Relaxed point defects in Nb2CGa (P63/mmc)

Each is one defect in a periodic cell, named by the atoms that it adds and removes. Nearby atoms may have rearranged, and its site needn't be the most stable one. Unless it was free, the lattice is the bulk crystal's, which may come from another functional.

One interstitial He atom (C18Ga18HeNb36), relaxed in r2SCAN with the lattice free:
73
Lattice="4.7277 8.1886 0 4.7277 -8.1886 0 0 0 -13.5576" pbc="T T T"
Nb 4.731 -4.549 -12.37
Nb 3.153 -1.817 -12.37
Nb 6.304 -1.82 -12.357
Nb 1.576 0.91 -12.434
Nb 4.726 0.907 -12.37
Nb 7.881 0.907 -12.37
Nb 3.149 3.639 -12.37
Nb 4.726 6.372 -12.37
Nb 6.304 3.639 -12.316
He 1.576 0.91 -10.361
Ga 4.254 -6.095 -10.166
Ga 6.304 -3.658 -10.171
Ga 3.249 -3.583 -10.17
Ga 1.576 -1.457 -10.166
Ga 4.712 -0.901 -10.171
Ga 7.895 -0.901 -10.171
Ga 6.304 1.707 -10.17
Ga 3.626 2.093 -10.166
Ga 4.63 4.605 -10.17
Nb 4.731 -4.549 -7.971
Nb 3.154 -1.817 -7.971
Nb 6.304 -1.82 -7.987
Nb 4.726 0.907 -7.971
Nb 7.881 0.907 -7.971
Nb 3.148 3.64 -7.971
Nb 6.304 3.639 -8.026
Nb 4.726 6.372 -7.971
Nb 1.576 0.91 -7.9
C 4.731 -2.728 -6.761
C 7.876 -2.728 -6.761
C 0.004 0.002 -6.751
C 3.148 0.002 -6.751
C 6.304 -0.004 -6.761
C 1.576 2.725 -6.751
C 4.739 2.736 -6.77
C 7.869 2.736 -6.77
C 6.304 5.447 -6.77
Nb 3.149 -3.641 -5.56
Nb 6.304 -3.64 -5.555
Nb 4.727 -0.91 -5.555
Nb 7.88 -0.91 -5.555
Nb 6.304 1.822 -5.56
Nb 4.73 4.548 -5.56
Nb 4.718 -6.363 -5.539
Nb 1.576 -0.921 -5.539
Nb 3.161 1.825 -5.539
Ga 4.716 -4.539 -3.391
Ga 3.154 -1.835 -3.391
Ga 6.304 -1.82 -3.391
Ga 1.576 0.91 -3.39
Ga 4.742 0.915 -3.391
Ga 7.865 0.915 -3.391
Ga 3.163 3.649 -3.391
Ga 6.304 3.639 -3.391
Ga 4.725 6.354 -3.391
Nb 4.718 -6.363 -1.243
Nb 3.15 -3.64 -1.222
Nb 6.304 -3.64 -1.23
Nb 1.576 -0.922 -1.243
Nb 4.727 -0.909 -1.23
Nb 7.88 -0.909 -1.23
Nb 3.162 1.826 -1.243
Nb 6.304 1.822 -1.222
Nb 4.729 4.548 -1.222
C 4.732 -2.727 -0.023
C 7.875 -2.727 -0.023
C 0.006 0.003 -0.033
C 3.146 0.003 -0.033
C 6.304 -0.005 -0.023
C 1.576 2.723 -0.033
C 4.739 2.736 -0.012
C 7.868 2.736 -0.012
C 6.304 5.446 -0.012
